Relaxed point defects in Te2Sb2O12Na2FH (Imm2)

Each is one defect in a periodic cell, named by the atoms that it adds and removes. Nearby atoms may have rearranged, and its site needn't be the most stable one. Unless it was free, the lattice is the bulk crystal's, which may come from another functional.

Na in place of one O atom (F4H4Na9O47Sb8Te8, charge +1), loosely relaxed in r2SCAN:
80
Lattice="-7.1696 7.2586 0 -7.1696 -7.2586 0 -7.1696 0 10.117" pbc="T T T"
O -7.192 -0.019 0.7
O -12.9 -2.17 1.19
O -8.584 -2.228 1.208
O -5.776 -2.206 1.174
O -12.896 2.126 1.19
O -8.595 2.196 1.192
O -5.779 2.185 1.164
O -8.573 -5.238 1.306
O -8.562 5.212 1.31
O -10.75 -3.684 1.66
O -10.752 3.647 1.666
H -7.189 -0.002 2.239
Sb -5.382 -3.657 2.448
Sb -8.975 -3.674 2.491
Sb -8.97 3.636 2.482
Sb -5.372 3.619 2.466
Na -16.027 0.026 2.696
F -7.184 0.012 3.226
O -7.167 -3.655 3.272
O -7.172 3.616 3.265
H -13.09 1.025 3.599
F -13.913 0.39 3.675
O -12.175 2.092 3.747
O -9.358 -5.111 3.819
O -9.373 -2.276 3.818
O -4.959 -2.274 3.781
O -12.154 -2.236 3.797
O -9.404 2.232 3.794
O -4.965 2.182 3.759
O -9.35 5.09 3.791
O -10.747 -0.03 4.314
O -3.536 -0.026 4.296
Na -7.187 -1.634 4.787
Na -7.186 1.668 4.829
Te -10.788 -5.474 5.023
Te -10.771 -1.832 5.015
Na -14.244 -1.708 4.969
Te -10.756 1.76 5.019
Te -10.767 5.426 5.023
Na -14.461 2.001 5.321
O -10.801 3.594 5.741
O -10.787 -3.66 5.773
O -12.216 -5.864 6.19
O -12.186 -1.452 6.235
O -12.184 1.421 6.234
O -9.359 1.419 6.239
O -12.195 5.805 6.197
O -16.545 -1.483 6.265
O -9.381 -1.476 6.253
O -16.579 1.421 6.284
O -14.378 -0.001 6.749
O -7.204 -0.038 6.737
H -10.781 -3.668 7.335
H -10.793 3.615 7.328
Sb -12.589 -0.023 7.541
Sb -8.992 -0.026 7.537
Sb -5.404 -0.027 7.51
Sb -16.159 -0.036 7.559
F -10.781 -3.673 8.314
O -17.951 -0.032 8.32
O -10.803 -0.017 8.322
F -10.796 3.635 8.302
O -12.935 -5.842 8.792
O -12.998 -1.465 8.833
O -12.997 1.427 8.827
O -8.635 1.403 8.845
O -12.939 5.789 8.794
O -15.764 -1.463 8.868
O -8.638 -1.433 8.866
O -15.761 1.403 8.862
O -14.419 3.659 9.44
O -14.401 -3.708 9.461
Na -10.821 -2.005 9.837
Na -10.82 1.966 9.835
Na -17.938 -1.96 9.911
Na -17.935 1.919 9.895
Te -14.342 -5.529 10.067
Te -14.368 -1.867 10.078
Te -14.369 1.822 10.074
Te -14.339 5.468 10.068

Na in place of one O atom (F4H4Na9O47Sb8Te8, charge +3), loosely relaxed in r2SCAN:
80
Lattice="-7.1696 7.2586 0 -7.1696 -7.2586 0 -7.1696 0 10.117" pbc="T T T"
O -7.164 0.025 0.791
O -8.582 -5.069 1.117
O -8.559 -2.263 1.1
O -8.579 2.24 1.131
O -5.8 2.35 1.111
O -8.532 5.069 1.135
O -5.773 -2.225 1.16
O -13.009 -2.036 1.224
O -13.049 2.115 1.222
O -10.78 -3.573 1.669
O -10.775 3.626 1.658
H -7.161 -0.001 2.39
Sb -12.553 -3.594 2.514
Sb -8.986 -3.614 2.486
Sb -5.389 -3.62 2.488
Sb -8.98 3.636 2.461
Na -12.657 -0.026 2.702
O -7.188 -3.637 3.265
O -7.191 3.664 3.277
F -7.159 -0.017 3.358
H -15.591 -0.975 3.533
F -14.774 -0.371 3.596
O -12.158 2.136 3.722
O -9.378 5.178 3.688
O -9.399 -5.05 3.763
O -9.363 -2.178 3.782
O -4.985 -2.223 3.797
O -12.149 -2.128 3.779
O -9.379 2.232 3.756
O -5.012 2.251 3.82
O -10.796 0.014 4.311
O -3.645 0.026 4.325
Na -7.173 1.67 4.848
Na -7.163 -1.716 4.888
Te -10.776 -5.436 5.019
Te -10.725 -1.79 5.034
Na -14.469 1.723 4.974
Te -10.751 1.832 4.995
Te -10.777 5.491 5.001
Na -14.241 -1.98 5.302
O -10.718 3.658 5.695
O -10.753 -3.606 5.76
O -16.509 -1.439 6.206
O -16.524 1.458 6.232
O -12.143 1.499 6.242
O -9.318 1.471 6.189
O -12.163 -5.77 6.294
O -12.117 -1.429 6.277
O -9.316 -1.427 6.264
O -12.168 5.797 6.253
O -14.321 0.003 6.736
O -7.156 0.015 6.748
H -10.739 3.639 7.33
H -10.737 -3.581 7.372
Sb -16.126 0.005 7.505
Sb -12.527 0.048 7.526
Sb -5.368 -0.01 7.517
Sb -8.949 0.064 7.501
F -10.725 -3.559 8.344
O -17.928 -0.01 8.315
O -10.715 0.06 8.313
F -10.741 3.621 8.297
O -15.703 -1.386 8.839
O -8.543 1.537 8.792
O -12.9 -1.31 8.9
O -15.741 1.371 8.862
O -12.936 1.423 8.872
O -12.93 5.807 8.868
O -12.988 -6.011 9.022
O -8.494 -1.169 9.015
O -14.196 -3.481 9.189
O -14.407 3.531 9.177
Na -17.826 -1.967 9.831
Na -17.861 1.985 9.842
Te -14.367 -5.14 9.948
Na -10.777 -1.861 9.938
Na -10.799 1.957 9.911
Te -14.325 5.191 9.953
Te -14.313 -1.731 10.069
Te -14.35 1.776 10.059

Na in place of one O atom (F4H4Na9O47Sb8Te8, charge -1), loosely relaxed in r2SCAN:
80
Lattice="-7.1696 7.2586 0 -7.1696 -7.2586 0 -7.1696 0 10.117" pbc="T T T"
Te -7.181 -1.827 0.004
O -7.206 0.042 0.729
O -8.623 -2.144 1.204
O -8.618 2.234 1.172
O -8.723 -5.089 1.27
O -5.798 -2.116 1.264
O -12.895 2.246 1.258
O -5.785 2.211 1.257
O -8.725 5.147 1.263
O -13.065 -1.979 1.589
O -10.832 -3.53 1.696
O -10.797 3.666 1.725
H -7.203 0.029 2.227
H -13.526 -1.201 2.384
Sb -9.019 -3.604 2.474
Sb -5.408 -3.604 2.519
Sb -9.009 3.657 2.489
Sb -12.575 -3.621 2.566
Na -1.865 0 2.58
F -14.107 -0.465 3.122
F -7.204 0.019 3.227
O -7.222 -3.579 3.298
O -7.226 3.559 3.33
O -9.375 -5.076 3.794
O -9.44 -2.204 3.789
O -4.977 -2.191 3.839
O -9.454 2.213 3.763
O -4.953 2.187 3.818
O -9.37 5.088 3.836
O -12.226 2.264 3.897
O -12.21 -2.32 4.006
O -10.889 -0.007 4.322
O -3.507 0.005 4.326
Na -7.196 -1.629 4.836
Na -7.215 1.64 4.845
Na -14.29 1.709 4.931
Na -14.321 -1.777 5.026
Te -10.796 1.792 5.024
Te -10.738 -5.44 5.057
Te -10.769 -1.785 5.067
Te -10.758 5.46 5.068
O -10.673 -3.628 5.824
O -10.733 3.636 5.799
O -9.313 -1.365 6.172
O -16.46 1.438 6.235
O -9.359 1.415 6.18
O -12.123 -5.831 6.251
O -16.51 -1.424 6.287
O -12.16 1.464 6.311
O -12.148 5.869 6.255
O -12.112 -1.453 6.368
O -14.314 -0.003 6.753
O -7.149 0.014 6.752
H -10.71 -3.648 7.337
H -10.723 3.659 7.306
Sb -8.957 0.025 7.546
Sb -12.537 -7.235 7.601
Sb -16.095 0.03 7.571
Sb -12.547 0.022 7.604
F -10.734 -3.656 8.325
O -17.868 0.053 8.344
F -10.727 3.692 8.296
O -10.766 0.022 8.363
O -8.652 -1.531 8.691
O -8.634 1.501 8.74
O -12.859 -5.734 8.776
O -15.676 1.503 8.825
O -12.819 5.817 8.846
O -15.706 -1.395 8.869
O -12.958 -1.403 8.907
O -12.938 1.464 8.904
O -14.376 -3.642 9.493
O -14.237 3.739 9.566
Na -10.734 2.053 9.824
Na -10.783 -2.004 9.851
Na -17.87 -1.908 9.875
Na -17.951 1.983 9.936
Te -14.416 5.613 10.046
Te -14.333 -5.51 10.096
Te -14.34 1.888 10.11

Na in place of one O atom (F4H4Na9O47Sb8Te8, charge +2, atomic moments summing to 0.8 μB), loosely relaxed in r2SCAN:
80
Lattice="-7.1696 7.2586 0 -7.1696 -7.2586 0 -7.1696 0 10.117" pbc="T T T"
O -7.158 0.017 0.747
O -8.634 -5.034 1.135
O -8.57 -2.21 1.132
O -8.575 2.226 1.148
O -5.785 2.307 1.141
O -5.767 -2.202 1.184
O -8.571 5.093 1.153
O -12.998 -2.037 1.254
O -13.006 2.086 1.28
O -10.789 -3.549 1.672
O -10.772 3.624 1.659
H -7.165 -0.007 2.323
Sb -12.559 -3.593 2.507
Sb -8.989 -3.605 2.477
Sb -5.39 -3.627 2.486
Sb -8.977 3.642 2.454
Na -12.673 -0.021 2.682
O -7.19 -3.621 3.266
F -7.172 -0.018 3.296
O -7.194 3.657 3.28
H -15.598 -0.995 3.559
F -14.782 -0.377 3.633
O -9.369 5.171 3.706
O -9.391 -5.033 3.776
O -9.375 -2.173 3.777
O -4.969 -2.23 3.8
O -12.163 -2.135 3.794
O -12.171 2.154 3.762
O -9.399 2.247 3.756
O -5.001 2.256 3.812
O -10.814 0.019 4.303
O -3.626 0.026 4.318
Na -7.18 1.65 4.816
Na -7.167 -1.692 4.86
Te -10.765 -5.431 5.011
Te -10.736 -1.786 5.027
Na -14.453 1.723 4.971
Te -10.758 1.831 5.006
Te -10.771 5.494 5.009
Na -14.241 -1.985 5.307
O -10.718 3.66 5.716
O -10.751 -3.602 5.761
O -16.501 -1.436 6.209
O -9.323 -1.414 6.238
O -16.519 1.454 6.232
O -9.316 1.459 6.171
O -12.163 5.818 6.249
O -12.153 -5.775 6.263
O -12.123 -1.429 6.275
O -12.144 1.494 6.256
O -14.318 0.006 6.737
O -7.152 0.014 6.737
H -10.732 -3.58 7.345
H -10.746 3.646 7.321
Sb -16.115 0.005 7.513
Sb -12.529 0.038 7.537
Sb -5.365 0.015 7.523
Sb -8.949 0.059 7.498
F -10.716 -3.563 8.321
O -17.906 -0.018 8.306
O -10.73 0.054 8.305
F -10.754 3.633 8.293
O -15.686 -1.415 8.821
O -8.566 1.526 8.757
O -12.898 -5.906 8.926
O -12.913 -1.356 8.882
O -8.561 -1.272 8.918
O -15.724 1.395 8.854
O -12.938 1.431 8.868
O -12.921 5.841 8.863
O -14.22 -3.58 9.328
O -14.368 3.59 9.275
Na -17.826 -1.963 9.832
Na -17.856 1.997 9.827
Na -10.777 -1.885 9.92
Na -10.787 1.97 9.901
Te -14.365 -5.318 10.007
Te -14.34 5.304 9.986
Te -14.315 -1.782 10.072
Te -14.341 1.8 10.069

Na in place of one Te atom (F4H4Na9O48Sb8Te7, charge -5), loosely relaxed in r2SCAN:
80
Lattice="-7.1696 7.2586 0 -7.1696 -7.2586 0 -7.1696 0 10.117" pbc="T T T"
Na -7.169 -5.429 0.015
Te -7.169 1.861 0.002
Te -7.169 5.464 0.04
Te -7.17 -1.838 0.069
O -7.167 0.063 0.799
O -14.333 -0.139 0.855
O -12.944 -2.262 1.243
O -8.58 2.185 1.232
O -5.756 2.184 1.23
O -8.561 5 1.247
O -8.806 -5.105 1.39
O -8.583 -2.03 1.365
O -5.755 -2.032 1.363
O -12.7 2.155 1.388
O -10.796 -3.422 1.765
O -10.711 3.838 1.763
H -14.335 -0.173 1.951
H -7.164 0.047 2.195
Sb -8.96 -3.641 2.488
Sb -5.376 -3.641 2.489
Sb -8.969 3.616 2.526
Sb -5.371 3.615 2.525
F -14.336 -0.16 3.24
F -7.162 0.033 3.228
O -7.169 3.504 3.34
O -7.169 -3.533 3.368
O -9.469 2.139 3.709
O -4.865 2.138 3.708
O -12.236 -2.291 3.929
O -9.428 -2.234 3.89
O -12.081 5.027 3.888
O -9.271 4.967 3.931
O -9.311 -4.935 4.028
O -12.198 2.322 4.027
O -10.926 -0.039 4.359
O -3.41 -0.041 4.361
Na -14.341 1.567 4.561
Na -7.167 -1.674 4.799
Na -14.341 -1.63 4.864
Na -7.168 1.579 4.871
Te -10.756 1.771 5.049
Te -10.751 -5.49 5.052
Te -10.819 -1.828 5.097
Te -10.691 5.427 5.095
O -10.905 -3.662 5.868
O -10.604 3.596 5.871
O -12.247 -5.99 6.041
O -9.263 1.269 6.043
O -9.444 -1.484 6.344
O -16.431 -1.436 6.302
O -12.252 -1.436 6.299
O -12.066 5.775 6.343
O -16.623 1.469 6.405
O -12.055 1.468 6.402
O -7.171 -0.231 6.683
O -14.34 0.084 6.78
H -10.808 -3.624 7.373
H -10.697 3.636 7.377
Sb -16.122 0.017 7.625
Sb -12.556 0.017 7.623
Sb -8.926 0.009 7.602
Sb -5.416 0.012 7.6
O -17.902 -0.104 8.347
O -10.779 -0.106 8.349
F -10.724 -3.562 8.361
F -10.779 3.698 8.365
O -12.834 -5.776 8.65
O -8.678 1.481 8.654
O -8.561 -1.463 8.915
O -15.722 1.482 8.891
O -12.957 1.484 8.888
O -12.949 5.795 8.911
O -15.74 -1.266 9.006
O -12.942 -1.267 9.003
O -14.34 3.643 9.446
O -14.339 -3.449 9.453
Na -18.249 2.001 9.915
Na -10.431 2.001 9.922
Na -17.929 -1.9 9.972
Na -10.757 -1.905 9.969

Na in place of one Te atom (F4H4Na9O48Sb8Te7, charge -4, atomic moments summing to 0.8 μB), loosely relaxed in r2SCAN:
80
Lattice="-7.1696 7.2586 0 -7.1696 -7.2586 0 -7.1696 0 10.117" pbc="T T T"
Te -7.169 1.867 0.005
Te -7.169 5.463 0.045
Na -7.165 -5.425 0.092
Te -7.171 -1.829 0.058
O -7.168 0.058 0.783
O -14.336 -0.145 0.869
O -12.937 -2.266 1.232
O -8.579 2.183 1.236
O -5.757 2.181 1.234
O -8.57 4.994 1.234
O -8.583 -2.047 1.345
O -5.756 -2.049 1.343
O -8.838 -5.107 1.363
O -12.665 2.153 1.363
O -10.8 -3.428 1.771
O -10.707 3.833 1.771
H -14.337 -0.18 1.967
H -7.165 0.033 2.214
Sb -8.967 -3.642 2.483
Sb -5.369 -3.642 2.485
Sb -8.964 3.617 2.531
Sb -5.376 3.616 2.528
F -7.164 0.017 3.234
O -7.169 -3.565 3.34
F -14.336 -0.147 3.253
O -7.169 3.524 3.343
O -9.444 2.145 3.737
O -4.893 2.145 3.735
O -12.229 -2.281 3.926
O -9.413 -2.241 3.89
O -12.097 5.019 3.889
O -9.277 4.977 3.928
O -9.322 -4.957 3.994
O -12.184 2.302 3.994
O -10.886 -0.039 4.36
O -3.451 -0.041 4.363
Na -14.335 1.563 4.606
Na -7.165 -1.701 4.796
Na -14.34 -1.625 4.866
Na -7.172 1.595 4.855
Te -10.752 -5.49 5.049
Te -10.757 1.77 5.049
Te -10.81 -1.827 5.088
Te -10.699 5.424 5.085
O -10.887 -3.661 5.858
O -10.622 3.597 5.863
O -12.233 -5.966 6.088
O -9.278 1.294 6.092
O -9.431 -1.497 6.342
O -16.465 -1.428 6.316
O -12.219 -1.43 6.314
O -12.077 5.764 6.342
O -16.602 1.469 6.381
O -12.078 1.468 6.379
O -7.171 -0.205 6.669
O -14.34 0.069 6.789
H -10.805 -3.621 7.368
H -10.701 3.637 7.373
Sb -16.127 0.029 7.622
Sb -12.551 0.028 7.619
Sb -8.921 -0.018 7.576
Sb -5.423 -0.014 7.576
F -10.743 -3.571 8.357
O -17.931 -0.024 8.362
O -10.75 -0.027 8.364
F -10.762 3.689 8.363
O -12.917 -5.791 8.66
O -8.589 1.461 8.663
O -8.559 -1.445 8.912
O -15.727 1.485 8.894
O -12.952 1.483 8.892
O -12.951 5.815 8.91
O -15.754 -1.278 8.99
O -12.928 -1.28 8.987
O -14.34 -3.46 9.447
O -14.339 3.649 9.437
Na -18.185 2.001 9.915
Na -10.489 1.996 9.918
Na -17.936 -1.898 9.982
Na -10.747 -1.91 9.979

Na in place of one Sb atom (F4H4Na9O48Sb7Te8, charge -4), loosely relaxed in r2SCAN:
80
Lattice="-7.1696 7.2586 0 -7.1696 -7.2586 0 -7.1696 0 10.117" pbc="T T T"
Te -7.131 -5.424 0.003
Te -7.132 5.423 0.003
Te -7.206 -1.812 0.051
Te -7.208 1.812 0.051
O -14.206 0 0.759
O -7.373 0 0.908
O -8.652 -2.277 1.238
O -12.852 -2.238 1.163
O -12.852 2.236 1.165
O -8.652 2.275 1.24
O -8.496 -5.185 1.307
O -8.496 5.186 1.308
O -5.928 -2.136 1.449
O -5.925 2.136 1.443
O -10.747 -3.806 1.699
O -10.747 3.805 1.698
H -14.251 -0.001 2.277
H -7.277 0 2.307
Sb -8.962 -3.724 2.538
Sb -12.536 3.634 2.526
Sb -5.366 3.623 2.525
Sb -8.962 3.724 2.538
F -14.255 -0.001 3.267
F -7.227 0 3.336
O -7.162 -3.765 3.357
O -7.161 3.762 3.355
O -11.989 -2.161 3.633
O -11.992 2.16 3.638
O -9.398 -5.137 3.843
O -9.396 5.135 3.845
O -9.312 -2.311 3.862
O -5.015 -2.251 3.901
O -9.314 2.31 3.862
O -5.017 2.25 3.901
O -10.54 0 4.255
O -3.665 0 4.398
Na -7.205 -1.679 4.897
Na -7.205 1.678 4.897
Te -10.732 -1.768 5.035
Na -14.191 -1.587 4.992
Na -14.186 1.585 4.991
Te -10.731 1.768 5.036
Te -10.79 -5.458 5.095
Te -10.79 5.459 5.094
O -10.732 -3.651 5.781
O -10.733 3.651 5.781
O -12.142 -1.506 6.116
O -12.139 1.502 6.119
O -9.272 -1.455 6.244
O -9.269 1.457 6.243
O -12.243 -5.813 6.283
O -12.243 5.815 6.281
O -16.659 -1.484 6.381
O -16.66 1.485 6.382
O -14.519 0 6.611
O -7.18 0 6.812
H -10.752 -3.609 7.254
H -10.753 3.612 7.251
Sb -16.089 0.001 7.59
Na -12.587 -0.003 7.573
Sb -8.996 0.001 7.587
Sb -5.385 0 7.586
F -10.748 -3.611 8.259
F -10.749 3.614 8.257
O -17.932 -0.002 8.363
O -10.619 0.001 8.468
O -12.903 -5.83 8.898
O -8.469 -1.428 8.896
O -8.467 1.428 8.895
O -12.904 5.827 8.896
O -15.811 -1.412 8.972
O -15.815 1.411 8.975
O -13.002 -1.462 9.077
O -13.01 1.461 9.069
O -14.396 -3.647 9.498
O -14.401 3.647 9.498
Na -10.856 -1.851 9.74
Na -10.87 1.855 9.733
Na -17.903 -2.023 9.873
Na -17.905 2.023 9.874

Na in place of one Sb atom (F4H4Na9O48Sb7Te8, charge -3, atomic moments summing to 0.8 μB), loosely relaxed in r2SCAN:
80
Lattice="-7.1696 7.2586 0 -7.1696 -7.2586 0 -7.1696 0 10.117" pbc="T T T"
Te -7.218 -1.814 0.061
Te -7.221 1.814 0.061
O -14.212 -0.001 0.749
O -7.366 0 0.889
O -8.662 -2.273 1.232
O -12.853 -2.247 1.158
O -12.853 2.245 1.16
O -8.662 2.271 1.234
O -8.493 -5.165 1.295
O -8.493 5.165 1.295
O -5.92 -2.129 1.432
O -5.916 2.128 1.425
O -10.749 -3.805 1.703
O -10.749 3.803 1.703
H -14.257 -0.001 2.275
H -7.272 0 2.32
Sb -8.967 -3.716 2.542
Sb -12.533 -3.639 2.526
Sb -12.535 3.638 2.527
Sb -8.966 3.715 2.54
O -7.162 -3.75 3.347
F -14.263 -0.001 3.264
F -7.227 0.001 3.341
O -7.161 3.748 3.343
O -12.005 -2.157 3.645
O -12.007 2.158 3.651
O -9.387 -5.127 3.85
O -9.309 -2.301 3.863
O -5.01 -2.25 3.9
O -5.014 2.247 3.899
O -9.312 2.302 3.863
O -9.386 5.125 3.852
O -10.565 0 4.273
O -3.645 0 4.401
Na -7.201 -1.679 4.902
Na -7.202 1.679 4.902
Te -10.731 -1.78 5.025
Na -14.214 -1.608 4.955
Na -14.209 1.606 4.956
Te -10.731 1.778 5.029
Te -10.785 -5.456 5.091
Te -10.783 5.457 5.092
O -10.746 -3.642 5.792
O -10.746 3.644 5.793
O -12.149 -1.493 6.123
O -12.147 1.493 6.131
O -12.229 -5.814 6.284
O -9.296 -1.451 6.255
O -9.293 1.452 6.255
O -12.226 5.815 6.285
O -16.632 -1.49 6.374
O -16.639 1.492 6.377
O -14.504 0.001 6.611
O -7.18 -0.002 6.805
H -10.756 -3.611 7.278
H -10.756 3.613 7.278
Sb -16.109 0.002 7.586
Na -12.574 -0.004 7.563
Sb -8.986 0 7.589
Sb -5.385 0 7.583
F -10.758 -3.61 8.281
F -10.757 3.613 8.281
O -17.934 -0.001 8.366
O -10.623 0.001 8.479
O -12.909 -5.828 8.889
O -8.48 -1.438 8.894
O -8.479 1.436 8.894
O -12.909 5.824 8.887
O -15.795 -1.409 8.957
O -15.798 1.41 8.958
O -13.005 -1.423 9.068
O -13.011 1.419 9.062
O -14.369 -3.631 9.477
O -14.371 3.63 9.477
Na -10.838 -1.867 9.772
Na -10.842 1.869 9.769
Na -17.908 -2.006 9.886
Na -17.91 2.008 9.885
Te -14.298 -5.423 10.114
Te -14.299 5.422 10.113

H in place of one O atom (F4H5Na8O47Sb8Te8, charge +1), loosely relaxed in r2SCAN:
80
Lattice="-7.1696 7.2586 0 -7.1696 -7.2586 0 -7.1696 0 10.117" pbc="T T T"
Te -7.169 1.741 0.024
Te -7.167 5.523 0.026
O -14.338 0.022 0.784
O -7.167 -0.017 0.781
O -8.572 -5.053 1.215
O -12.928 -2.219 1.191
O -8.57 -2.2 1.216
O -5.766 -2.2 1.214
O -12.936 2.206 1.213
O -8.574 2.219 1.198
O -5.761 2.222 1.195
O -8.576 5.039 1.192
O -10.756 -3.626 1.713
O -10.75 3.631 1.714
H -14.338 0.027 2.375
H -7.168 -0.02 2.371
Sb -12.528 -3.628 2.539
Sb -8.969 -3.627 2.529
Sb -12.539 3.632 2.526
Sb -8.977 3.63 2.539
O -7.169 -3.627 3.313
F -14.339 0.009 3.348
F -7.169 -0.001 3.344
O -7.168 3.634 3.292
O -9.367 -5.049 3.831
O -12.156 -2.194 3.827
O -9.366 -2.206 3.833
O -4.97 -2.207 3.832
O -12.139 2.209 3.83
O -9.35 2.2 3.831
O -4.987 2.199 3.829
O -9.352 5.063 3.828
O -10.753 0.002 4.366
O -3.584 0.003 4.365
Na -14.338 -1.686 4.913
Na -7.169 -1.691 4.899
Na -14.338 1.701 4.903
Na -7.168 1.69 4.913
Te -10.758 -5.457 5.05
Te -10.758 -1.798 5.048
Te -10.75 1.802 5.05
Te -10.75 5.463 5.05
O -10.775 -3.627 5.798
O -10.735 3.632 5.798
O -12.161 -5.814 6.287
O -9.356 -1.454 6.29
O -16.517 -1.44 6.287
O -12.161 -1.439 6.285
O -9.349 1.445 6.289
O -16.525 1.459 6.29
O -12.154 1.458 6.289
O -12.155 5.805 6.289
O -14.34 0.014 6.778
O -7.17 -0.008 6.778
H -10.773 -3.628 7.364
H -10.737 3.632 7.364
Sb -16.133 0.01 7.564
Sb -12.547 0.009 7.564
Sb -8.963 -0.005 7.564
Sb -5.376 -0.005 7.563
F -10.76 -3.63 8.347
F -10.75 3.632 8.347
O -17.925 0.001 8.377
O -10.755 0 8.377
O -12.95 -5.882 8.913
O -8.548 -1.467 8.873
O -15.729 -1.376 8.912
O -12.95 -1.378 8.909
O -8.56 1.377 8.914
O -15.719 1.469 8.874
O -12.959 1.469 8.872
O -12.961 5.79 8.87
O -14.34 -3.628 9.367
H -14.341 3.625 9.581
Na -17.901 -1.955 9.94
Na -10.775 -1.957 9.938
Na -17.949 1.955 9.939
Na -10.731 1.956 9.938
Te -14.339 -5.403 10.104
Te -14.338 -1.85 10.103

H in place of one Te atom (F4H5Na8O48Sb8Te7, charge -5), loosely relaxed in r2SCAN:
80
Lattice="-7.1696 7.2586 0 -7.1696 -7.2586 0 -7.1696 0 10.117" pbc="T T T"
Te -7.213 5.482 0.03
Te -7.172 -1.888 0.051
H -6.417 -4.886 0.616
O -14.39 -0.092 0.797
O -7.185 0.03 0.76
O -12.978 -2.258 1.238
O -8.608 2.16 1.237
O -8.638 4.998 1.224
O -12.862 2.208 1.278
O -5.805 2.157 1.252
O -8.621 -5.095 1.397
O -8.589 -2.029 1.358
O -5.739 -2.015 1.365
O -10.802 -3.511 1.726
O -10.769 3.684 1.748
H -14.386 -0.125 1.838
H -7.184 0.018 2.181
Sb -8.959 -3.652 2.476
Sb -5.416 -3.596 2.499
Sb -8.992 3.607 2.518
Sb -5.383 3.608 2.514
F -14.348 -0.144 3.249
F -7.181 0.02 3.208
O -7.19 3.554 3.326
O -7.166 -3.53 3.394
O -9.425 2.153 3.757
O -4.932 2.165 3.766
O -12.206 -2.289 3.905
O -9.418 -2.249 3.871
O -12.167 2.247 3.857
O -12.122 5.028 3.895
O -9.355 4.974 3.889
O -9.355 -4.963 3.992
O -10.871 -0.042 4.326
O -3.489 -0.03 4.362
Na -14.358 1.55 4.586
Na -7.198 -1.663 4.833
Na -14.354 -1.631 4.815
Na -7.178 1.592 4.868
Te -10.785 1.766 5.023
Te -10.768 -5.481 5.069
Te -10.798 -1.825 5.083
Te -10.737 5.446 5.1
O -10.723 3.598 5.833
O -10.853 -3.641 5.877
O -12.233 -5.91 6.133
O -9.345 1.348 6.125
O -16.449 -1.466 6.274
O -12.224 -1.428 6.286
O -9.42 -1.434 6.315
O -12.169 1.438 6.286
O -12.093 5.825 6.349
O -16.604 1.427 6.382
O -7.164 -0.176 6.663
O -14.357 0.031 6.784
H -10.747 3.608 7.337
H -10.782 -3.612 7.363
Sb -16.135 -0.031 7.621
Sb -12.571 0.017 7.611
Sb -8.906 0.038 7.616
Sb -12.616 -7.201 7.659
O -10.786 -0.024 8.338
F -10.778 3.639 8.33
F -10.71 -3.565 8.357
O -17.904 -0.154 8.359
O -8.498 1.448 8.696
O -12.803 -5.787 8.8
O -8.595 -1.491 8.885
O -15.72 -1.395 8.936
O -15.76 1.424 8.909
O -12.999 1.481 8.861
O -12.995 5.774 8.892
O -12.948 -1.323 8.963
O -14.383 3.631 9.469
O -14.277 -3.59 9.637
Na -17.977 -1.953 9.934
Na -10.764 -1.903 9.935
Na -18.146 1.978 9.914
Na -10.176 2.04 9.924
Te -14.362 1.84 10.115

H in place of one Te atom (F4H5Na8O48Sb8Te7, charge -4, atomic moments summing to 0.9 μB), loosely relaxed in r2SCAN:
80
Lattice="-7.1696 7.2586 0 -7.1696 -7.2586 0 -7.1696 0 10.117" pbc="T T T"
Te -7.185 -1.868 0.011
Te -7.179 1.846 0
Te -7.185 5.463 0.057
O -7.175 0.024 0.743
O -14.381 -0.124 0.843
H -6.902 -5.081 1.211
O -12.91 -2.261 1.231
O -8.586 2.133 1.245
O -8.652 4.978 1.206
O -5.77 -2.073 1.337
O -8.588 -2.046 1.341
O -5.803 2.132 1.268
O -13.03 2.236 1.336
O -8.396 -5.005 1.38
O -10.757 -3.617 1.729
O -10.79 3.615 1.738
H -14.373 -0.169 1.913
H -7.176 0.013 2.177
Sb -8.929 -3.63 2.502
Sb -5.423 -3.607 2.531
Sb -8.99 3.583 2.497
Sb -5.371 3.586 2.501
F -7.176 0.009 3.197
F -14.348 -0.126 3.255
O -7.184 3.574 3.303
O -7.166 -3.527 3.458
O -9.393 2.151 3.783
O -4.974 2.161 3.8
O -9.39 -5.005 3.907
O -12.201 -2.285 3.885
O -9.427 -2.243 3.872
O -12.145 2.25 3.896
O -12.101 5.032 3.89
O -9.336 4.978 3.867
O -10.833 -0.038 4.347
O -3.53 -0.035 4.362
Na -14.362 1.551 4.656
Na -7.195 -1.674 4.767
Na -14.346 -1.623 4.833
Na -7.177 1.605 4.829
Te -10.755 1.765 5.042
Te -10.772 -5.485 5.051
Te -10.813 -1.828 5.076
Te -10.703 5.435 5.082
O -10.652 3.597 5.837
O -10.864 -3.655 5.853
O -12.206 -5.91 6.181
O -9.311 1.341 6.16
O -9.436 -1.509 6.327
O -16.464 -1.412 6.293
O -12.201 -1.41 6.309
O -16.549 1.454 6.31
O -12.137 1.459 6.307
O -12.052 5.745 6.36
O -7.162 -0.281 6.56
O -14.338 0.039 6.821
H -10.855 -3.629 7.339
H -10.653 3.627 7.322
Sb -8.871 -0.049 7.546
Sb -5.471 -0.045 7.563
Sb -16.144 0.052 7.626
Sb -12.531 0.054 7.633
F -10.849 -3.608 8.337
O -17.983 0.08 8.348
O -10.691 0.089 8.344
F -10.644 3.652 8.32
O -8.199 1.351 8.609
O -13.231 -5.904 8.681
O -8.562 -1.492 8.883
O -15.729 1.514 8.868
O -12.971 1.516 8.867
O -12.963 5.775 8.9
O -15.81 -1.27 8.984
O -12.883 -1.272 8.99
O -14.361 -3.491 9.398
O -14.343 3.645 9.483
Na -9.833 2.159 9.832
Na -18.61 2.058 9.861
Na -17.958 -1.92 9.964
Na -10.742 -1.909 9.96
